Relaxed surfaces of Cu5Te5Sb4 (Imm2)

Miller indices refer to the conventional cell with roughly a = 30.2 Å, b = 4.3 Å, c = 6.0 Å. A slab's termination, or an adsorbate's site, needn't be the most stable one. Unless it was free, the lattice is the bulk crystal's, which may come from another functional.

A (100) slab (10 Cu, 8 Sb and 10 Te atoms), relaxed in r2SCAN with the first 16 atoms held:
28
Lattice="4.3047 0 0 0 12.2363 0 0 0 29.1576" pbc="T T F"
Te 0 5.328 11.698
Te 0 11.446 11.698
Cu 2.152 0.551 11.752
Cu 2.152 6.669 11.752
Te 2.152 2.307 13.564
Te 2.152 8.426 13.564
Cu 0 3.671 13.677
Cu 0 9.789 13.677
Cu 2.152 0.612 15.48
Cu 2.152 6.73 15.48
Te 0 5.367 15.593
Te 0 11.485 15.593
Cu 0 3.61 17.406
Cu 0 9.728 17.406
Te 2.152 2.269 17.459
Te 2.152 8.387 17.459
Te 2.152 6.954 7.238
Cu 0 5.836 7.868
Sb 0 10.123 9.205
Sb 0 3.766 9.324
Sb 2.152 1.913 9.576
Sb 2.152 8.235 9.738
Sb 0 5.187 19.421
Sb 0 11.07 19.593
Sb 2.152 0.688 19.82
Sb 2.152 7.073 19.961
Cu 2.152 2.765 21.27
Te 0 3.882 21.907

A (100) slab (5 Cu, 4 Sb and 5 Te atoms), relaxed in r2SCAN with the first 6 atoms held:
14
Lattice="4.3047 0 0 0 6.1182 0 0 0 27.0662" pbc="T T F"
Te 0 5.328 11.698
Cu 2.152 0.551 11.752
Te 2.152 2.307 13.564
Cu 0 3.671 13.677
Cu 2.152 0.612 15.48
Te 0 5.367 15.593
Te 2.152 0.974 7.098
Cu 0 5.975 7.704
Sb 0 3.967 9.232
Sb 2.152 2.074 9.695
Te 2.152 2.247 17.432
Cu 0 3.611 17.398
Sb 0 5.048 19.479
Sb 2.152 0.772 19.85

A (101) slab (20 Cu, 16 Sb and 20 Te atoms), relaxed in r2SCAN with the first 20 atoms held:
56
Lattice="8.6093 0 0 2.1523 15.1889 0 0 0 25.9606" pbc="T T F"
Te 2.152 1.381 11.271
Te 6.457 1.381 11.271
Te 2.152 7.99 11.515
Te 6.457 7.99 11.515
Cu 4.305 12.014 12.017
Cu 8.609 12.014 12.017
Sb 2.152 4.235 12.072
Sb 6.457 4.235 12.072
Cu 4.305 8.375 12.828
Cu 8.609 8.375 12.828
Sb 4.305 14.263 13.133
Sb 8.609 14.263 13.133
Sb 4.305 4.077 14.002
Sb 8.609 4.077 14.002
Te 4.305 10.593 14.103
Te 8.609 10.593 14.103
Te 4.305 6.77 14.849
Te 8.609 6.77 14.849
Sb 2.152 15.169 14.845
Sb 6.457 15.169 14.845
Sb 4.304 12.569 7.256
Sb 8.609 12.555 7.253
Sb 0.747 2.75 8.149
Te 4.303 9.89 8.092
Te 8.609 9.882 8.101
Sb 3.573 2.749 8.153
Te 8.676 5.333 8.849
Sb 2.147 13.736 8.848
Sb 6.461 13.737 8.846
Te 4.249 5.319 8.892
Cu 2.155 9.595 9.504
Cu 6.451 9.599 9.502
Cu 4.305 0.951 9.903
Cu 8.609 0.956 9.897
Cu 6.475 5.819 10.101
Cu 2.145 5.945 10.129
Te 2.153 11.779 10.826
Te 6.456 11.786 10.828
Cu 2.155 10.642 15.586
Cu 6.454 10.643 15.586
Cu 8.612 2.346 15.913
Cu 2.161 6.9 16.242
Cu 6.448 6.886 16.245
Cu 4.306 2.8 16.261
Cu 4.305 9.74 16.572
Cu 8.61 9.765 16.58
Te 6.464 13.184 16.835
Te 2.151 13.268 16.898
Cu 4.347 14.47 17.249
Cu 8.572 14.484 17.247
Te 2.11 1.92 17.33
Te 6.503 1.934 17.328
Sb 2.907 4.736 17.559
Sb 5.699 4.742 17.591
Te 2.151 9.015 17.686
Te 6.459 9.007 17.682

A (501) slab (15 Cu, 12 Sb and 15 Te atoms), relaxed in r2SCAN with the first 16 atoms held:
42
Lattice="4.3047 0 0 2.1523 21.3376 0 0 0 26.7074" pbc="T T F"
Cu 4.305 6.844 11.036
Sb 2.152 12.823 11.406
Cu 2.152 10.336 11.746
Cu 4.305 17.069 11.861
Sb 2.152 20.882 11.895
Sb 4.305 14.534 12.313
Te 2.152 3.202 12.769
Te 2.152 18.071 12.836
Sb 2.152 0.499 13.581
Te 4.305 6.724 13.591
Cu 4.305 4.201 13.666
Te 2.152 10.332 14.27
Cu 2.152 7.78 14.461
Te 4.305 13.798 15.038
Cu 4.305 11.23 15.302
Sb 2.152 17.209 15.672
Sb 2.152 9.062 6.58
Sb 2.152 16.641 7.632
Sb 4.305 10.285 7.993
Cu 2.152 7.26 8.226
Cu 4.305 12.762 8.181
Te 4.305 20.077 8.347
Te 2.152 13.927 8.541
Sb 4.305 17.488 9.345
Cu 2.152 20.956 9.331
Te 4.305 2.111 9.581
Cu 2.152 3.249 10.209
Te 2.152 5.786 10.154
Te 4.305 9.421 10.728
Cu 2.152 0.213 16.121
Cu 2.152 14.689 16.145
Sb 4.305 3.717 16.175
Sb 4.305 18.979 16.503
Te 2.152 7.378 17.01
Te 4.305 1.072 17.177
Cu 4.305 8.566 17.461
Cu 2.152 12.288 17.651
Sb 2.152 4.683 17.869
Te 4.305 10.998 17.904
Te 2.152 14.584 18.688
Cu 4.305 15.882 18.72
Te 4.305 18.31 19.154

A (701) slab (15 Cu, 12 Sb and 15 Te atoms), relaxed in r2SCAN with the first 14 atoms held:
42
Lattice="4.3047 0 0 2.1523 26.0746 0 0 0 22.8402" pbc="T T F"
Sb 2.152 23.323 10.631
Te 2.152 1 10.895
Te 4.305 4.608 11.13
Te 2.152 8.278 11.209
Cu 4.305 19.555 11.221
Te 4.305 11.823 11.4
Sb 2.152 15.292 11.467
Cu 4.305 2.132 11.616
Cu 2.152 5.793 11.815
Te 2.152 20.704 12.019
Cu 4.305 9.334 12.08
Sb 4.305 17.129 12.082
Sb 4.305 24.54 12.138
Cu 2.152 12.894 12.209
Sb 2.152 18.271 7.185
Te 4.305 21.882 7.316
Sb 2.152 10.332 7.575
Te 2.152 3.206 7.861
Te 2.152 25.496 7.935
Te 4.305 6.866 8.115
Cu 2.152 22.984 8.086
Cu 4.305 14.412 8.329
Cu 2.152 0.727 8.354
Te 2.152 15.699 8.51
Cu 4.305 4.349 8.567
Sb 4.305 11.913 8.57
Cu 2.152 8.015 8.687
Sb 4.305 19.462 8.692
Sb 4.305 2.148 14.163
Cu 2.152 10.789 14.229
Te 2.152 5.831 14.39
Cu 4.305 7.064 14.661
Te 4.305 9.53 14.663
Te 2.152 13.275 14.726
Cu 4.305 14.499 14.735
Cu 4.305 24.657 14.684
Te 4.305 17.012 14.907
Cu 2.152 18.28 14.958
Sb 2.152 20.77 14.958
Te 2.152 25.748 15.485
Sb 2.152 3.329 15.701
Sb 4.305 22.374 15.827

A (100) slab (10 Cu, 8 Sb and 10 Te atoms), relaxed in r2SCAN with the first 14 atoms held:
28
Lattice="4.3047 0 0 0 12.2363 0 0 0 29.1576" pbc="T T F"
Te 2.152 6.954 5.988
Cu 0 5.836 6.618
Sb 0 10.123 7.955
Sb 0 3.766 8.074
Sb 2.152 1.913 8.326
Sb 2.152 8.235 8.488
Te 0 5.328 10.448
Te 0 11.446 10.448
Cu 2.152 0.551 10.502
Cu 2.152 6.669 10.502
Te 2.152 2.307 12.314
Te 2.152 8.426 12.314
Cu 0 3.671 12.427
Cu 0 9.789 12.427
Cu 2.152 0.587 14.217
Te 0 5.387 14.317
Cu 2.152 6.768 14.278
Te 0 11.461 14.379
Te 2.152 2.309 16.13
Cu 0 3.67 16.175
Te 2.152 8.39 16.297
Cu 0 9.816 16.295
Sb 0 5.192 18.217
Sb 0 11.178 18.443
Sb 2.152 0.798 18.541
Sb 2.152 7.066 18.777
Cu 2.152 2.813 20.067
Te 0 3.919 20.716

A (100) slab (10 Cu, 8 Sb and 10 Te atoms), relaxed in r2SCAN with the first 14 atoms held:
28
Lattice="4.3047 0 0 0 12.2363 0 0 0 29.1576" pbc="T T F"
Te 0 3.882 6.001
Cu 2.152 2.765 6.638
Sb 2.152 7.073 7.946
Sb 2.152 0.688 8.088
Sb 0 11.07 8.315
Sb 0 5.187 8.487
Te 2.152 2.269 10.448
Te 2.152 8.387 10.448
Cu 0 3.61 10.502
Cu 0 9.728 10.502
Te 0 5.367 12.314
Te 0 11.485 12.314
Cu 2.152 0.612 12.427
Cu 2.152 6.73 12.427
Cu 0 9.792 14.247
Cu 0 3.686 14.26
Te 2.152 8.419 14.335
Te 2.152 2.319 14.355
Te 0 5.361 16.204
Cu 2.152 6.717 16.203
Te 0 11.462 16.232
Cu 2.152 0.657 16.265
Sb 2.152 8.277 18.211
Sb 2.152 1.991 18.43
Sb 0 3.846 18.612
Sb 0 10.165 18.728
Cu 0 5.898 20.091
Te 2.152 7.019 20.718

A (100) slab with F added as an adsorbate (20 Cu, 1 F, 16 Sb and 20 Te atoms), relaxed in r2SCAN with the first 28 atoms held:
57
Lattice="8.6093 0 0 0 12.2363 0 0 0 29.1576" pbc="T T F"
Te 0 3.882 6.001
Te 4.305 3.882 6.001
Cu 2.152 2.765 6.638
Cu 6.457 2.765 6.638
Sb 2.152 7.073 7.946
Sb 6.457 7.073 7.946
Sb 2.152 0.688 8.088
Sb 6.457 0.688 8.088
Sb 0 11.07 8.315
Sb 4.305 11.07 8.315
Sb 0 5.187 8.487
Sb 4.305 5.187 8.487
Te 2.152 2.269 10.448
Te 6.457 2.269 10.448
Te 2.152 8.387 10.448
Te 6.457 8.387 10.448
Cu 0 3.61 10.502
Cu 4.305 3.61 10.502
Cu 0 9.728 10.502
Cu 4.305 9.728 10.502
Te 0 5.367 12.314
Te 4.305 5.367 12.314
Te 0 11.485 12.314
Te 4.305 11.485 12.314
Cu 2.152 0.612 12.427
Cu 6.457 0.612 12.427
Cu 2.152 6.73 12.427
Cu 6.457 6.73 12.427
Te 2.152 2.318 14.337
Cu 4.311 3.698 14.284
Cu 8.603 3.698 14.284
Te 6.457 8.417 14.348
Cu 4.307 9.792 14.26
Cu 8.607 9.792 14.26
Te 6.457 2.323 14.355
Te 2.152 8.421 14.351
Cu 2.152 0.59 16.207
Cu 2.152 6.737 16.235
Cu 6.457 6.745 16.237
Te 4.333 11.487 16.225
Te 8.581 11.487 16.225
Cu 6.457 0.738 16.333
Te 4.308 5.367 16.254
Te 8.606 5.367 16.254
Sb 2.152 2.202 18.131
Sb 2.152 8.323 18.232
Sb 6.457 8.326 18.233
Sb 6.457 2.012 18.543
Sb 4.392 3.956 18.715
Sb 8.522 3.956 18.715
Sb 0 10.217 18.736
Sb 4.304 10.217 18.736
F 2.152 1.342 19.881
Cu 0.003 6.008 20.184
Cu 4.302 6.008 20.184
Te 2.152 7.141 20.781
Te 6.457 7.128 20.778

A (100) slab with F added as an adsorbate (20 Cu, 1 F, 16 Sb and 20 Te atoms), relaxed in r2SCAN with the first 28 atoms held:
57
Lattice="8.6093 0 0 0 12.2363 0 0 0 29.1576" pbc="T T F"
Te 2.152 6.954 5.988
Te 6.457 6.954 5.988
Cu 0 5.836 6.618
Cu 4.305 5.836 6.618
Sb 0 10.123 7.955
Sb 4.305 10.123 7.955
Sb 0 3.766 8.074
Sb 4.305 3.766 8.074
Sb 2.152 1.913 8.326
Sb 6.457 1.913 8.326
Sb 2.152 8.235 8.488
Sb 6.457 8.235 8.488
Te 0 5.328 10.448
Te 4.305 5.328 10.448
Te 0 11.446 10.448
Te 4.305 11.446 10.448
Cu 2.152 0.551 10.502
Cu 6.457 0.551 10.502
Cu 2.152 6.669 10.502
Cu 6.457 6.669 10.502
Te 2.152 2.307 12.314
Te 6.457 2.307 12.314
Te 2.152 8.426 12.314
Te 6.457 8.426 12.314
Cu 0 3.671 12.427
Cu 4.305 3.671 12.427
Cu 0 9.789 12.427
Cu 4.305 9.789 12.427
Cu 2.158 0.603 14.246
Cu 6.451 0.603 14.246
Te 0 5.393 14.327
Te 4.305 5.391 14.319
Cu 2.154 6.768 14.289
Cu 6.455 6.768 14.289
Te 0 11.458 14.373
Te 4.305 11.467 14.381
Te 2.158 2.331 16.171
Te 6.452 2.331 16.171
Cu 0 3.703 16.211
Cu 4.305 3.717 16.214
Cu 0 9.737 16.247
Te 2.182 8.408 16.293
Te 6.428 8.408 16.293
Cu 4.305 9.89 16.36
Sb 0 11.388 18.137
Sb 0 5.242 18.245
Sb 4.305 5.248 18.251
Sb 4.305 11.217 18.537
Sb 2.243 0.926 18.63
Sb 6.367 0.926 18.63
Sb 2.151 7.121 18.795
Sb 6.459 7.121 18.795
F 0 10.63 19.935
Cu 2.153 2.929 20.163
Cu 6.456 2.929 20.163
Te 0 4.039 20.784
Te 4.305 4.036 20.788

A (100) slab (20 Cu, 16 Sb and 20 Te atoms), relaxed in r2SCAN with the first 28 atoms held:
56
Lattice="8.6093 0 0 0 12.2363 0 0 0 29.1576" pbc="T T F"
Te 0 3.882 6.001
Te 4.305 3.882 6.001
Cu 2.152 2.765 6.638
Cu 6.457 2.765 6.638
Sb 2.152 7.073 7.946
Sb 6.457 7.073 7.946
Sb 2.152 0.688 8.088
Sb 6.457 0.688 8.088
Sb 0 11.07 8.315
Sb 4.305 11.07 8.315
Sb 0 5.187 8.487
Sb 4.305 5.187 8.487
Te 2.152 2.269 10.448
Te 6.457 2.269 10.448
Te 2.152 8.387 10.448
Te 6.457 8.387 10.448
Cu 0 3.61 10.502
Cu 4.305 3.61 10.502
Cu 0 9.728 10.502
Cu 4.305 9.728 10.502
Te 0 5.367 12.314
Te 4.305 5.367 12.314
Te 0 11.485 12.314
Te 4.305 11.485 12.314
Cu 2.152 0.612 12.427
Cu 6.457 0.612 12.427
Cu 2.152 6.73 12.427
Cu 6.457 6.73 12.427
Te 6.457 2.326 14.348
Cu 0.003 3.681 14.265
Cu 4.302 3.681 14.265
Te 2.152 8.422 14.336
Te 6.457 8.42 14.335
Cu 4.306 9.791 14.251
Cu 8.608 9.791 14.251
Te 2.152 2.318 14.362
Te 4.306 5.364 16.202
Te 8.608 5.364 16.202
Cu 2.152 6.721 16.204
Cu 6.457 6.72 16.201
Te 4.313 11.462 16.229
Te 8.601 11.462 16.229
Cu 2.152 0.647 16.272
Cu 6.457 0.675 16.264
Sb 2.152 8.282 18.216
Sb 6.457 8.274 18.212
Sb 2.152 1.994 18.433
Sb 6.457 1.998 18.431
Sb 0.002 3.852 18.614
Sb 4.302 3.852 18.614
Sb 4.309 10.17 18.732
Sb 8.605 10.17 18.732
Cu 0.007 5.898 20.096
Cu 4.297 5.898 20.096
Te 2.152 7.031 20.731
Te 6.457 7.01 20.718
